Relaxed surfaces of SnV2O6 (P42/mnm)

Miller indices refer to the conventional cell with roughly a = 4.6 Å, c = 8.9 Å. A slab's termination, or an adsorbate's site, needn't be the most stable one. Unless it was free, the lattice is the bulk crystal's, which may come from another functional.

A (103) slab (60 O, 10 Sn and 20 V atoms, net moment 20 μB), relaxed in r2SCAN+rVV10:
90
Lattice="4.5316 0 0 0 16.3984 0 0 0 26.2891" pbc="T T F"
O 3.799 1.884 7.309
O 3.465 7.242 7.284
O 2.998 10.083 7.309
O 3.332 15.442 7.284
O 3.308 4.582 7.445
O 3.489 12.781 7.445
V 4.326 3.369 8.106
V 2.471 11.569 8.106
Sn 2.455 0.642 8.155
V 2.408 6.11 8.153
Sn 4.342 8.842 8.155
V 4.389 14.309 8.153
O 0.993 5.04 8.72
O 1.273 13.239 8.72
O 1.453 2.337 8.826
O 0.813 10.536 8.826
O 1.364 7.722 8.858
O 0.902 15.921 8.858
O 3.663 3.455 9.835
O 3.133 6.329 9.833
O 3.134 11.655 9.835
O 3.665 14.528 9.833
O 3.256 0.809 10.007
O 3.541 9.008 10.007
V 2.227 2.378 10.609
Sn 0.053 5.137 10.59
V 2.198 7.849 10.59
V 0.039 10.577 10.609
Sn 2.213 13.337 10.59
V 0.068 16.048 10.59
O 0.956 1.26 11.306
O 1.31 9.459 11.306
O 1.476 3.966 11.362
O 0.94 6.804 11.425
O 0.79 12.165 11.362
O 1.326 15.004 11.425
O 3.115 2.55 12.34
O 3.683 10.749 12.34
O 3.622 5.232 12.444
O 3.195 7.882 12.374
O 3.175 13.431 12.444
O 3.602 16.081 12.374
Sn 0 1.371 13.145
V 2.265 4.088 13.106
Sn 2.266 9.571 13.145
V 0.001 12.287 13.106
V 4.531 6.854 13.183
V 2.267 15.053 13.183
O 1.356 5.71 13.845
O 0.91 13.909 13.845
O 1.417 0.193 13.949
O 0.929 3.06 13.915
O 0.849 8.392 13.949
O 1.337 11.259 13.915
O 3.206 4.138 14.864
O 3.741 6.976 14.927
O 3.592 12.337 14.864
O 3.056 15.175 14.927
O 3.576 1.483 14.983
O 3.221 9.682 14.983
V 2.305 0.365 15.68
V 4.464 3.093 15.699
Sn 2.319 5.805 15.699
V 4.493 8.564 15.68
V 2.334 11.293 15.699
Sn 4.478 14.004 15.699
O 1.275 1.934 16.282
O 0.991 10.133 16.282
O 0.867 4.613 16.456
O 1.397 7.486 16.454
O 1.399 12.812 16.456
O 0.868 15.686 16.454
O 3.63 3.22 17.431
O 3.167 11.419 17.431
O 3.079 0.406 17.463
O 3.719 8.605 17.463
O 3.258 5.902 17.569
O 3.539 14.102 17.569
Sn 2.077 2.1 18.134
V 0.142 4.832 18.136
Sn 0.189 10.3 18.134
V 2.123 13.031 18.136
V 2.06 7.572 18.183
V 0.205 15.772 18.183
O 1.043 6.36 18.845
O 1.223 14.559 18.845
O 0.732 0.858 18.98
O 1.199 3.7 19.005
O 1.533 9.058 18.98
O 1.066 11.899 19.005

A (101) slab (36 O, 6 Sn and 12 V atoms, net moment 12 μB), relaxed in r2SCAN+rVV10:
54
Lattice="4.5316 0 0 0 10.2288 0 0 0 25.7854" pbc="T T F"
O 0.453 4.979 7.054
O 1.812 10.094 7.054
O 3.484 2.221 7.259
O 3.313 7.336 7.259
V 4.416 3.55 7.812
V 2.381 8.665 7.812
Sn 2.33 1.172 8.686
O 1.24 2.922 8.739
Sn 4.467 6.287 8.686
O 1.026 8.036 8.739
O 3.417 4.506 8.928
O 3.38 9.62 8.928
O 0.931 0.474 10.04
O 1.334 5.589 10.04
O 3.248 2.18 10.23
O 3.549 7.294 10.23
V 2.179 3.857 10.277
V 0.087 8.971 10.277
O 0.937 3.175 11.384
O 1.329 8.29 11.384
V 0.017 1.449 11.522
V 2.249 6.563 11.522
O 3.118 4.856 11.591
O 3.679 9.97 11.591
O 1.315 0.916 12.797
O 0.951 6.031 12.797
Sn 0 4.206 12.893
Sn 2.266 9.321 12.893
O 3.581 2.381 12.988
O 3.217 7.496 12.988
O 1.413 3.556 14.195
O 0.852 8.671 14.195
V 2.282 1.849 14.263
V 4.515 6.963 14.263
O 3.203 0.123 14.401
O 3.595 5.237 14.401
V 2.353 4.555 15.508
V 4.444 9.67 15.508
O 0.982 1.118 15.555
O 1.284 6.233 15.555
O 3.197 2.824 15.745
O 3.6 7.938 15.745
O 1.114 3.906 16.857
O 1.151 9.021 16.857
O 3.506 0.376 17.047
O 3.292 5.491 17.047
Sn 0.065 2.125 17.1
Sn 2.201 7.24 17.1
V 0.115 4.862 17.973
V 2.15 9.976 17.973
O 1.218 1.077 18.526
O 1.048 6.191 18.526
O 4.078 3.433 18.731
O 2.719 8.547 18.731

A (001) slab (24 O, 4 Sn and 8 V atoms, net moment 8 μB), relaxed in r2SCAN+rVV10:
36
Lattice="4.5316 0 0 0 4.5316 0 0 0 31.5057" pbc="T T F"
O 1.222 1.222 7.231
O 3.31 3.31 7.231
V 0 0 7.615
Sn 2.266 2.266 8.686
O 3.669 0.863 8.963
O 0.863 3.669 8.963
O 1.342 1.342 10.42
O 3.19 3.19 10.42
V 0 0 10.491
O 3.603 0.929 11.891
V 2.266 2.266 11.874
O 0.929 3.603 11.891
O 1.423 1.423 13.427
O 3.109 3.109 13.427
Sn 0 0 13.513
V 2.266 2.266 14.915
O 3.582 0.95 15.073
O 0.95 3.582 15.073
O 1.316 1.316 16.433
O 3.216 3.216 16.433
V 0 0 16.591
Sn 2.266 2.266 17.993
O 3.689 0.843 18.078
O 0.843 3.689 18.078
V 0 0 19.631
O 1.337 1.337 19.614
O 3.194 3.194 19.614
V 2.266 2.266 21.014
O 3.607 0.924 21.085
O 0.924 3.607 21.085
O 1.403 1.403 22.543
O 3.128 3.128 22.543
Sn 0 0 22.82
V 2.266 2.266 23.89
O 3.488 1.044 24.275
O 1.044 3.488 24.275

A (102) slab (48 O, 8 Sn and 16 V atoms, net moment 14 μB), relaxed in r2SCAN+rVV10 with the first 31 atoms held:
72
Lattice="4.5316 0 0 0 12.8932 0 0 0 28.3566" pbc="T T F"
V 2.266 0.674 11.509
O 3.688 9.191 11.555
O 1.422 2.337 11.967
V 0 10.853 12.013
O 3.207 6.395 12.115
O 0.941 12.571 12.388
Sn 2.266 8.191 12.567
O 3.591 3.81 12.746
O 1.325 9.987 13.019
V 0 5.528 13.121
O 3.109 1.151 13.167
V 2.266 2.814 13.624
O 0.843 7.191 13.578
O 3.591 11.249 13.726
O 1.325 4.532 13.999
Sn 0 0.152 14.178
O 3.207 8.664 14.357
O 0.941 1.947 14.63
V 2.266 10.382 14.732
O 3.688 6.005 14.778
V 0 7.668 15.236
O 1.422 12.045 15.19
O 3.207 3.21 15.338
O 0.941 9.386 15.611
Sn 2.266 5.005 15.79
O 3.591 0.625 15.969
O 1.325 6.801 16.242
V 0 2.343 16.344
O 3.109 10.859 16.39
O 0.843 4.005 16.802
V 2.266 12.522 16.847
O 3.233 4.688 7.193
Sn 4.392 6.375 7.576
O 3.276 2.144 7.99
V 2.355 3.807 8.4
O 3.802 12.375 8.362
O 1.296 5.479 8.802
V 4.31 1.121 8.86
O 3.289 9.603 8.878
O 0.949 2.83 9.141
Sn 2.41 11.379 9.408
O 3.564 7.002 9.474
O 1.441 0.261 9.759
V 4.389 8.732 9.938
O 3.136 4.361 9.959
V 2.211 6.051 10.346
O 0.877 10.386 10.314
O 3.644 1.549 10.547
O 1.333 7.76 10.687
Sn 0.058 3.375 10.942
O 3.233 11.857 11.2
O 0.955 5.15 11.438
O 3.559 8.064 16.973
O 1.302 1.291 17.189
Sn 4.519 9.773 17.418
O 3.196 5.446 17.595
O 0.924 11.599 17.867
O 3.687 2.8 18.054
V 2.466 7.04 18.149
V 0.278 4.536 18.48
O 3.137 0.052 18.648
O 1.373 8.786 18.604
O 0.946 6.073 18.733
Sn 2.155 1.869 18.931
O 3.563 10.391 19.151
V 0.137 12.193 19.426
O 1.276 3.551 19.534
O 3.259 7.219 19.494
O 0.825 0.802 20.002
V 2.105 9.762 19.973
O 1.1 11.095 20.507
O 2.465 8.96 21.273

A (201) slab (60 O, 10 Sn and 20 V atoms, net moment 16 μB), relaxed in r2SCAN+rVV10:
90
Lattice="4.5316 0 0 0 18.892 0 0 0 27.7194" pbc="T T F"
O 0.705 1.113 7.364
Sn 4.491 18.027 7.803
O 0.855 3.655 8.203
O 1.817 15.243 8.184
V 0.311 2.086 8.686
O 0.523 6.44 8.687
O 3.555 0.56 9.118
O 1.504 17.602 9.165
O 0.576 9.675 9.44
V 0.176 4.871 9.491
O 3.575 3.291 9.642
V 2.241 15.741 9.628
O 1.376 1.619 9.968
Sn 4.509 7.801 10.083
O 0.895 12.312 10.137
O 3.39 14.379 10.085
V 2.397 18.74 10.353
O 3.507 6.034 10.541
O 3.369 17.114 10.563
O 1.335 4.566 10.747
V 0.288 10.841 10.689
O 1.041 15.389 10.867
O 3.468 9.154 11.206
V 4.513 13.69 11.234
Sn 2.461 2.842 11.274
O 1.401 7.448 11.448
O 3.619 11.98 11.641
O 3.358 1.074 11.681
O 1.11 18.517 11.701
V 2.316 5.814 11.985
O 1.324 10.38 12.016
Sn 0.083 16.75 12.137
O 3.321 4.205 12.485
O 0.963 2.519 12.596
V 2.332 8.707 12.6
O 3.67 14.968 12.599
O 1.367 13.458 12.655
V 0.139 0.849 12.993
O 3.213 7.097 13.071
Sn 2.347 11.737 13.215
O 1.042 5.408 13.287
O 3.686 18.041 13.437
O 1.498 16.376 13.525
O 3.26 9.969 13.772
V 0.089 3.76 13.866
O 0.994 8.483 13.947
V 2.355 14.692 13.854
O 3.764 2.076 14.195
O 1.42 0.411 14.282
O 3.308 13.044 14.433
Sn 0.081 6.715 14.505
O 0.947 11.355 14.648
V 2.404 17.603 14.727
O 1.404 3.484 15.12
O 3.633 4.993 15.064
V 0.066 9.745 15.119
O 3.229 15.933 15.123
O 1.055 14.247 15.234
Sn 2.349 1.702 15.583
O 3.59 8.072 15.703
V 0.05 12.638 15.735
O 1.092 17.378 16.038
O 3.376 18.827 16.019
O 1.353 6.472 16.078
O 3.667 11.004 16.272
Sn 0.195 15.61 16.445
V 2.247 4.762 16.485
O 1.202 9.298 16.514
O 3.306 3.063 16.852
V 2.554 7.61 17.03
O 3.601 13.886 16.972
O 1.103 1.338 17.156
O 1.241 12.418 17.179
V 0.131 18.604 17.366
O 1.124 4.073 17.635
O 3.161 6.14 17.582
Sn 2.243 10.651 17.636
O 3.642 16.833 17.751
V 4.507 2.711 18.091
O 1.31 15.161 18.077
V 2.442 13.581 18.229
O 2.841 8.777 18.28
O 3.77 0.85 18.555
O 1.29 17.892 18.602
O 2.788 12.012 19.032
V 2.577 16.366 19.034
O 4.083 3.209 19.535
O 3.121 14.797 19.516
Sn 2.225 0.425 19.916
O 2.97 17.339 20.355

A (104) slab (60 O, 10 Sn and 20 V atoms, net moment 20 μB), relaxed in r2SCAN+rVV10 with the first 37 atoms held:
90
Lattice="4.5316 0 0 0 20.3139 0 0 0 25.6281" pbc="T T F"
O 0.941 16.486 10.744
V 2.266 2.797 10.866
O 3.688 9.501 10.927
V 0 5.53 11.249
O 1.422 19.141 11.188
O 3.207 12.156 11.371
O 0.941 1.656 11.545
Sn 2.266 8.231 11.569
O 3.591 14.807 11.593
O 1.325 4.307 11.767
V 0 10.932 11.888
O 3.109 17.636 11.95
O 0.843 6.962 12.211
V 2.266 13.666 12.272
O 3.591 20.291 12.394
O 3.207 2.628 12.616
O 1.325 9.791 12.568
Sn 0 16.367 12.592
O 0.941 12.442 12.789
V 2.266 19.067 12.911
O 3.688 5.457 12.972
O 1.422 15.097 13.234
V 0 1.487 13.295
O 3.207 8.112 13.417
Sn 2.266 4.188 13.615
O 3.591 10.763 13.639
O 0.941 17.926 13.59
O 1.325 0.264 13.812
V 0 6.889 13.934
O 3.109 13.592 13.995
O 0.843 2.919 14.257
V 2.266 9.622 14.318
O 3.591 16.247 14.44
O 1.325 5.747 14.613
Sn 0 12.323 14.637
O 3.207 18.899 14.662
O 0.941 8.399 14.835
O 3.194 20.185 7.282
O 3.616 2.595 7.506
O 3.058 5.395 7.908
V 2.617 1.323 8.134
V 0.055 19.148 8.111
O 3.5 8.07 8.363
O 1.215 17.926 8.412
O 3.308 10.734 8.539
Sn 4.451 4.096 8.597
O 0.942 0.286 8.732
O 3.702 13.583 8.844
V 2.49 6.777 8.855
O 1.456 2.89 9.1
V 4.409 9.517 9.238
O 3.3 16.255 9.427
O 0.857 5.712 9.466
Sn 2.378 12.236 9.551
O 3.573 18.922 9.61
O 1.29 8.389 9.699
O 3.142 1.37 9.92
V 4.294 14.904 9.855
O 0.865 11.027 10.14
V 2.191 17.594 10.181
O 3.584 4.021 10.428
O 1.375 13.839 10.44
Sn 0.032 0.111 10.615
O 3.168 6.668 10.594
V 2.352 15.09 14.905
O 3.667 1.374 15.06
O 1.415 11.045 15.257
O 3.243 4.038 15.479
V 4.506 17.888 15.482
Sn 2.143 0.198 15.636
O 0.937 13.859 15.598
O 1.263 16.494 15.748
O 3.661 6.725 15.755
V 0.127 2.914 15.951
O 3.13 9.532 16.068
V 2.053 5.65 16.335
O 0.957 19.121 16.383
O 3.574 12.158 16.516
O 1.21 1.695 16.653
Sn 0.123 8.324 16.656
O 3.177 14.777 16.696
O 1.042 4.348 16.82
V 2.143 11.044 16.955
O 3.622 17.708 17.168
O 1.477 6.991 17.339
V 0.255 13.785 17.294
Sn 2.235 16.372 17.503
O 1.041 9.84 17.665
O 1.246 12.51 17.858
O 0.828 15.21 18.302
